Relaxed surfaces of Ca2PdGa3 (Cm)

Miller indices refer to the conventional cell with roughly a = 10.6 Å, b = 4.4 Å, c = 7.3 Å, beta = 131.6°. A slab's termination, or an adsorbate's site, needn't be the most stable one. Unless it was free, the lattice is the bulk crystal's, which may come from another functional.

A (20-1) slab (4 Ca, 6 Ga and 2 Pd atoms), relaxed in RPBE with the first 6 atoms held:
12
Lattice="4.4853 0 0 -2.2427 5.5272 0 0 0 23.605" pbc="T T F"
Pd 0 2.658 9.702
Ga 2.243 3.702 10.536
Ca 2.243 0.446 10.745
Ca 0 2.828 12.86
Ga 2.243 5.039 13.071
Ga 2.243 0.684 13.953
Ca 2.243 2.388 7.596
Ga 0 4.562 7.809
Ga 0 0.229 8.527
Pd 2.243 3.105 15.073
Ga 0 4.133 15.787
Ca 0 0.899 16.071

A (20-1) slab (4 Ca, 6 Ga and 2 Pd atoms), relaxed in RPBE with the first 6 atoms held:
12
Lattice="4.4853 0 0 -2.2427 5.5272 0 0 0 23.605" pbc="T T F"
Ca 2.243 2.388 6.346
Ga 0 4.562 6.559
Ga 0 0.229 7.277
Pd 0 2.658 8.452
Ga 2.243 3.702 9.286
Ca 2.243 0.446 9.495
Ca 0 2.762 11.531
Ga 2.243 5.003 11.848
Ga 2.243 0.712 12.692
Pd 2.243 3.103 13.795
Ga 0 4.138 14.469
Ca 0 0.906 14.808

A (20-1) slab (4 Ca, 6 Ga and 2 Pd atoms), relaxed in RPBE with the first 6 atoms held:
12
Lattice="4.4853 0 0 -2.2427 5.5272 0 0 0 23.605" pbc="T T F"
Ca 0 0.899 6.284
Ga 0 4.133 6.568
Pd 2.243 3.105 7.282
Ga 2.243 0.684 8.402
Ga 2.243 5.039 9.284
Ca 0 2.828 9.495
Ca 2.243 0.501 11.584
Ga 2.243 3.725 11.798
Pd 0 2.661 12.618
Ga 0 0.247 13.803
Ga 0 4.573 14.501
Ca 2.243 2.405 14.736

A (20-1) slab with O added as an adsorbate (8 Ca, 12 Ga, 1 O and 4 Pd atoms), relaxed in RPBE with the first 12 atoms held:
25
Lattice="2.2427 5.5272 0 -6.728 5.5272 0 0 0 23.605" pbc="T T F"
Ca -2.243 2.388 6.346
Ca -4.485 7.915 6.346
Ga -4.485 4.562 6.559
Ga 0 4.562 6.559
Ga 0 0.229 7.277
Ga -2.243 5.756 7.277
Pd 0 2.658 8.452
Pd -2.243 8.185 8.452
Ga -2.243 3.702 9.286
Ga -4.485 9.229 9.286
Ca -4.485 5.973 9.495
Ca 0 5.973 9.495
Ca -0.028 2.768 11.54
Ca -2.206 8.342 11.627
Ga -4.511 10.559 11.85
Ga -2.213 5.044 11.899
Ga -4.5 6.258 12.512
Ga 0.019 6.239 12.815
Pd -4.495 8.602 13.691
Pd -2.222 3.117 13.801
Ga 0.028 4.075 14.506
Ga -4.521 3.806 14.743
Ca -2.562 6.164 15.039
Ca -6.417 6.29 15.012
O -4.518 5.433 15.731

A (20-1) slab with O added as an adsorbate (8 Ca, 12 Ga, 1 O and 4 Pd atoms), relaxed in RPBE with the first 12 atoms held:
25
Lattice="2.2427 5.5272 0 -6.728 5.5272 0 0 0 23.605" pbc="T T F"
Ca 0 0.899 6.284
Ca -2.243 6.426 6.284
Ga -4.485 4.133 6.568
Ga 0 4.133 6.568
Pd -2.243 3.105 7.282
Pd -4.485 8.632 7.282
Ga -4.485 6.211 8.402
Ga 0 6.211 8.402
Ga -2.243 5.039 9.284
Ga -4.485 10.567 9.284
Ca 0 2.828 9.495
Ca -2.243 8.355 9.495
Ca -4.529 6.014 11.633
Ca 0.033 6.037 11.576
Ga -2.229 3.707 11.774
Ga -4.518 9.249 11.857
Pd -2.253 8.148 12.465
Pd -0.011 2.663 12.706
Ga -2.171 5.703 13.684
Ga -0.078 0.327 13.893
Ga 0.009 4.515 14.542
Ga -4.477 4.818 14.536
Ca -2.527 2.451 14.898
Ca -4.192 8.051 14.933
O -2.222 8.783 15.616

A (20-1) slab with CO added as an adsorbate (1 C, 8 Ca, 12 Ga, 1 O and 4 Pd atoms), relaxed in RPBE with the first 12 atoms held:
26
Lattice="2.2427 5.5272 0 -6.728 5.5272 0 0 0 23.605" pbc="T T F"
Ca 0 0.899 6.284
Ca -2.243 6.426 6.284
Ga -4.485 4.133 6.568
Ga 0 4.133 6.568
Pd -2.243 3.105 7.282
Pd -4.485 8.632 7.282
Ga -4.485 6.211 8.402
Ga 0 6.211 8.402
Ga -2.243 5.039 9.284
Ga -4.485 10.567 9.284
Ca 0 2.828 9.495
Ca -2.243 8.355 9.495
Ca -4.491 6.029 11.58
Ca -0.007 6.033 11.58
Ga -2.247 3.719 11.823
Ga -4.493 9.246 11.806
Pd -0.005 2.63 12.603
Pd -2.248 8.173 12.63
Ga -0.009 0.244 13.805
Ga -2.27 5.772 13.799
Ga -0.033 4.558 14.43
Ga -4.494 4.553 14.476
Ca -4.502 7.926 14.821
Ca -2.223 2.388 14.859
C -0.209 2.448 16.373
O 0.811 2.336 16.974

A (20-1) slab with CO added as an adsorbate (1 C, 8 Ca, 12 Ga, 1 O and 4 Pd atoms), relaxed in RPBE with the first 12 atoms held:
26
Lattice="2.2427 5.5272 0 -6.728 5.5272 0 0 0 23.605" pbc="T T F"
Ca -2.243 2.388 6.346
Ca -4.485 7.915 6.346
Ga -4.485 4.562 6.559
Ga 0 4.562 6.559
Ga 0 0.229 7.277
Ga -2.243 5.756 7.277
Pd 0 2.658 8.452
Pd -2.243 8.185 8.452
Ga -2.243 3.702 9.286
Ga -4.485 9.229 9.286
Ca -4.485 5.973 9.495
Ca 0 5.973 9.495
Ca 0.03 2.765 11.537
Ca -2.274 8.262 11.517
Ga -2.237 5.014 11.825
Ga -4.478 10.541 11.885
Ga -4.474 6.271 12.659
Ga 0.008 6.259 12.675
Pd -2.26 3.109 13.746
Pd -4.502 8.49 14.157
Ga -4.492 4.16 14.329
Ga -0.047 4.158 14.418
Ca -0.041 0.891 14.894
Ca -2.17 6.427 14.896
C -4.632 7.29 15.921
O -3.687 7.125 16.666

A (20-1) slab with CO added as an adsorbate (1 C, 8 Ca, 12 Ga, 1 O and 4 Pd atoms), relaxed in RPBE with the first 12 atoms held:
26
Lattice="2.2427 5.5272 0 -6.728 5.5272 0 0 0 23.605" pbc="T T F"
Ca -2.243 2.388 6.346
Ca -4.485 7.915 6.346
Ga -4.485 4.562 6.559
Ga 0 4.562 6.559
Ga 0 0.229 7.277
Ga -2.243 5.756 7.277
Pd 0 2.658 8.452
Pd -2.243 8.185 8.452
Ga -2.243 3.702 9.286
Ga -4.485 9.229 9.286
Ca -4.485 5.973 9.495
Ca 0 5.973 9.495
Ca 0.016 2.792 11.528
Ca -2.238 8.317 11.488
Ga -2.243 5.063 11.839
Ga -4.457 10.496 11.974
Ga 0.007 6.308 12.675
Ga -4.456 6.414 12.659
Pd -2.221 3.109 13.774
Pd -4.445 8.704 14.146
Ga -4.329 4.317 14.302
Ga -0.105 4.245 14.412
Ca -0.012 0.981 14.804
Ca -2.179 6.574 14.829
C -4.428 8.37 16.052
O -4.418 8.354 17.231

A (20-1) slab (8 Ca, 12 Ga and 4 Pd atoms), relaxed in RPBE with the first 12 atoms held:
24
Lattice="2.2427 5.5272 0 -6.728 5.5272 0 0 0 23.605" pbc="T T F"
Ca -2.243 2.388 6.346
Ca -4.485 7.915 6.346
Ga -4.485 4.562 6.559
Ga 0 4.562 6.559
Ga 0 0.229 7.277
Ga -2.243 5.756 7.277
Pd 0 2.658 8.452
Pd -2.243 8.185 8.452
Ga -2.243 3.702 9.286
Ga -4.485 9.229 9.286
Ca -4.485 5.973 9.495
Ca 0 5.973 9.495
Ca 0.008 2.77 11.535
Ca -2.238 8.294 11.536
Ga -2.233 5.013 11.847
Ga -4.475 10.544 11.846
Ga -4.474 6.249 12.696
Ga 0.01 6.253 12.694
Pd -2.235 3.116 13.805
Pd -4.479 8.639 13.806
Ga -4.479 4.139 14.484
Ga 0.011 4.145 14.478
Ca 0.008 0.912 14.806
Ca -2.236 6.435 14.809

A (20-1) slab with H added as an adsorbate (8 Ca, 12 Ga, 1 H and 4 Pd atoms), relaxed in RPBE with the first 12 atoms held:
25
Lattice="2.2427 5.5272 0 -6.728 5.5272 0 0 0 23.605" pbc="T T F"
Ca -2.243 2.388 6.346
Ca -4.485 7.915 6.346
Ga -4.485 4.562 6.559
Ga 0 4.562 6.559
Ga 0 0.229 7.277
Ga -2.243 5.756 7.277
Pd 0 2.658 8.452
Pd -2.243 8.185 8.452
Ga -2.243 3.702 9.286
Ga -4.485 9.229 9.286
Ca -4.485 5.973 9.495
Ca 0 5.973 9.495
Ca 0.002 2.765 11.542
Ca -2.227 8.343 11.621
Ga -2.21 5.029 11.843
Ga -4.497 10.543 11.816
Ga -4.487 6.179 12.617
Ga 0.029 6.243 12.737
Pd -2.23 3.122 13.821
Pd -4.478 8.608 13.761
Ga 0.025 4.102 14.501
Ga -4.497 4.052 14.601
Ca 0.129 0.854 14.847
Ca -2.365 6.328 14.869
H -4.502 5.376 15.79

A (20-1) slab with H added as an adsorbate (8 Ca, 12 Ga, 1 H and 4 Pd atoms), relaxed in RPBE with the first 12 atoms held:
25
Lattice="2.2427 5.5272 0 -6.728 5.5272 0 0 0 23.605" pbc="T T F"
Ca 0 0.899 6.284
Ca -2.243 6.426 6.284
Ga -4.485 4.133 6.568
Ga 0 4.133 6.568
Pd -2.243 3.105 7.282
Pd -4.485 8.632 7.282
Ga -4.485 6.211 8.402
Ga 0 6.211 8.402
Ga -2.243 5.039 9.284
Ga -4.485 10.567 9.284
Ca 0 2.828 9.495
Ca -2.243 8.355 9.495
Ca -4.476 5.988 11.602
Ca -0.028 5.96 11.62
Ga -2.265 3.687 11.81
Ga -4.478 9.223 11.794
Pd -0.012 2.627 12.566
Pd -2.247 8.14 12.677
Ga 0.036 0.234 13.813
Ga -2.31 5.769 13.872
Ga -0.007 4.714 14.481
Ga -4.509 4.513 14.575
Ca -2.169 2.464 14.778
Ca -4.587 7.952 14.759
H -0.01 3.473 15.678

A (20-1) slab with H added as an adsorbate (8 Ca, 12 Ga, 1 H and 4 Pd atoms), relaxed in RPBE with the first 12 atoms held:
25
Lattice="2.2427 5.5272 0 -6.728 5.5272 0 0 0 23.605" pbc="T T F"
Ca -2.243 2.388 6.346
Ca -4.485 7.915 6.346
Ga -4.485 4.562 6.559
Ga 0 4.562 6.559
Ga 0 0.229 7.277
Ga -2.243 5.756 7.277
Pd 0 2.658 8.452
Pd -2.243 8.185 8.452
Ga -2.243 3.702 9.286
Ga -4.485 9.229 9.286
Ca -4.485 5.973 9.495
Ca 0 5.973 9.495
Ca 0.007 2.773 11.538
Ca -2.237 8.312 11.509
Ga -2.225 5.05 11.859
Ga -4.484 10.487 11.94
Ga -4.468 6.304 12.638
Ga 0.009 6.305 12.735
Pd -2.224 3.124 13.829
Pd -4.486 8.665 13.981
Ga -4.406 4.22 14.371
Ga -0.059 4.219 14.452
Ca 0.119 1.01 14.846
Ca -2.333 6.578 14.857
H -4.485 7.777 15.472

A (20-1) slab with N added as an adsorbate (8 Ca, 12 Ga, 1 N and 4 Pd atoms), relaxed in RPBE with the first 12 atoms held:
25
Lattice="2.2427 5.5272 0 -6.728 5.5272 0 0 0 23.605" pbc="T T F"
Ca -2.243 2.388 6.346
Ca -4.485 7.915 6.346
Ga -4.485 4.562 6.559
Ga 0 4.562 6.559
Ga 0 0.229 7.277
Ga -2.243 5.756 7.277
Pd 0 2.658 8.452
Pd -2.243 8.185 8.452
Ga -2.243 3.702 9.286
Ga -4.485 9.229 9.286
Ca -4.485 5.973 9.495
Ca 0 5.973 9.495
Ca 0.03 2.76 11.531
Ca -2.271 8.282 11.512
Ga -2.256 5.011 11.793
Ga -4.46 10.534 11.836
Ga -4.479 6.189 12.649
Ga -0.004 6.256 12.706
Pd -2.271 3.19 13.643
Pd -4.469 8.576 13.738
Ga -4.517 4.11 14.44
Ga 0.013 3.985 14.557
N -0.008 5.894 14.761
Ca -0.035 0.81 14.867
Ca -2.206 6.381 14.88
